Relaxed surfaces of SmScS3 (Pnma)

Miller indices refer to the conventional cell with roughly a = 7.1 Å, b = 9.5 Å, c = 6.4 Å. A slab's termination, or an adsorbate's site, needn't be the most stable one. Unless it was free, the lattice is the bulk crystal's, which may come from another functional.

A (101) slab (24 S, 8 Sc and 8 Sm atoms), relaxed in r2SCAN:
40
Lattice="9.5428 0 0 0 9.5926 0 0 0 25.0911" pbc="T T F"
S 0.686 1.424 7.775
S 4.085 1.424 7.775
Sm 2.386 3.511 8.479
Sm 2.386 9.209 8.809
S 2.386 6.384 8.856
S 5.231 4.151 9.48
S 9.083 4.151 9.48
S 7.157 0.946 9.723
Sc 4.88 1.721 10.08
Sc 9.434 1.721 10.08
Sc 0.117 6.39 10.263
Sc 4.654 6.39 10.263
S 7.157 6.85 10.682
S 2.386 2.261 10.824
S 0.516 8.832 10.852
S 4.256 8.832 10.852
Sm 7.157 4.231 11.717
Sm 7.157 9.265 12.117
S 0.67 5.62 12.492
S 4.102 5.62 12.492
S 5.441 2.137 12.599
S 8.873 2.137 12.599
Sm 2.386 8.085 12.974
Sm 2.386 3.526 13.374
S 5.287 8.518 14.239
S 9.027 8.518 14.239
S 7.157 5.496 14.267
S 2.386 0.908 14.409
Sc 4.889 1.368 14.828
Sc 9.426 1.368 14.828
Sc 0.109 6.036 15.011
Sc 4.663 6.036 15.011
S 2.386 6.812 15.368
S 0.46 3.607 15.611
S 4.311 3.607 15.611
S 7.157 1.374 16.235
Sm 7.157 8.141 16.282
Sm 7.157 4.246 16.612
S 5.457 6.334 17.316
S 8.857 6.334 17.316

A (101) slab with CO added as an adsorbate (1 C, 1 O, 24 S, 8 Sc and 8 Sm atoms), relaxed in r2SCAN with the first 24 atoms held:
42
Lattice="9.5428 0 0 0 9.5926 0 0 0 25.0911" pbc="T T F"
S 0.686 1.424 6.525
S 4.085 1.424 6.525
Sm 2.386 3.511 7.229
S 2.386 6.384 7.606
Sm 2.386 9.209 7.559
S 5.231 4.151 8.23
S 9.083 4.151 8.23
S 7.157 0.946 8.473
Sc 4.88 1.721 8.83
Sc 9.434 1.721 8.83
Sc 0.117 6.39 9.013
Sc 4.654 6.39 9.013
S 7.157 6.85 9.432
S 2.386 2.261 9.574
S 0.516 8.832 9.602
S 4.256 8.832 9.602
Sm 7.157 4.231 10.467
Sm 7.157 9.265 10.867
S 0.67 5.62 11.242
S 4.102 5.62 11.242
S 5.441 2.137 11.349
S 8.873 2.137 11.349
Sm 2.386 8.085 11.724
Sm 2.386 3.526 12.124
S 7.162 5.505 13.022
S 5.294 8.513 12.978
S 9.035 8.521 12.988
S 2.366 0.916 13.118
Sc 4.883 1.349 13.639
Sc 9.418 1.375 13.574
Sc 0.118 6.041 13.764
Sc 4.664 6.045 13.762
S 2.391 6.838 14.132
S 0.472 3.612 14.365
S 4.316 3.618 14.375
S 7.19 1.382 15
Sm 7.168 8.146 15.022
Sm 7.164 4.257 15.363
C 3.894 0.587 15.75
S 8.863 6.341 16.068
S 5.461 6.354 16.068
O 3.328 0.332 16.688

A (101) slab with CO added as an adsorbate (1 C, 1 O, 24 S, 8 Sc and 8 Sm atoms), relaxed in r2SCAN with the first 24 atoms held:
42
Lattice="9.5428 0 0 0 9.5926 0 0 0 25.0911" pbc="T T F"
S 0.686 1.424 6.525
S 4.085 1.424 6.525
Sm 2.386 3.511 7.229
S 2.386 6.384 7.606
Sm 2.386 9.209 7.559
S 5.231 4.151 8.23
S 9.083 4.151 8.23
S 7.157 0.946 8.473
Sc 4.88 1.721 8.83
Sc 9.434 1.721 8.83
Sc 0.117 6.39 9.013
Sc 4.654 6.39 9.013
S 7.157 6.85 9.432
S 2.386 2.261 9.574
S 0.516 8.832 9.602
S 4.256 8.832 9.602
Sm 7.157 4.231 10.467
Sm 7.157 9.265 10.867
S 0.67 5.62 11.242
S 4.102 5.62 11.242
S 5.441 2.137 11.349
S 8.873 2.137 11.349
Sm 2.386 8.085 11.724
Sm 2.386 3.526 12.124
S 7.161 5.492 13.031
S 5.274 8.513 12.98
S 9.033 8.514 12.98
S 2.383 0.907 13.157
Sc 4.887 1.363 13.575
Sc 9.423 1.358 13.573
Sc 0.101 6.018 13.765
Sc 4.666 6.025 13.762
S 2.385 6.79 14.11
S 0.465 3.597 14.375
S 4.306 3.599 14.371
S 7.151 1.357 14.975
Sm 7.15 8.131 15.006
Sm 7.137 4.228 15.413
S 5.451 6.338 16.074
S 8.874 6.373 16.069
C 8.863 3.648 17.423
O 0.138 3.51 18.183
